Relaxed crystal structures

PaRu2Al (Fm-3m), relaxed in r2SCAN:
{"group": "Fm-3m", "cell": {"a": 6.501}, "sites": [["Ru", "8c", 0.25, 0.25, 0.25], ["Al", "4a", 0, 0, 0], ["Pa", "4b", 0.5, 0.5, 0.5]]}

Os2VAl (Fm-3m), relaxed in r2SCAN:
{"group": "Fm-3m", "cell": {"a": 5.997}, "sites": [["Os", "8c", 0.25, 0.25, 0.25], ["Al", "4a", 0, 0, 0], ["V", "4b", 0.5, 0.5, 0.5]]}

PaAlC2 (P3m1), relaxed in r2SCAN:
{"group": "P3m1", "cell": {"a": 3.596, "c": 5.35}, "sites": [["C", "1a", 0, 0, 0], ["Pa", "1c", "2/3", "1/3", 0.1834], ["C", "1b", "1/3", "2/3", 0.4647], ["Al", "1a", 0, 0, 0.6368]]}
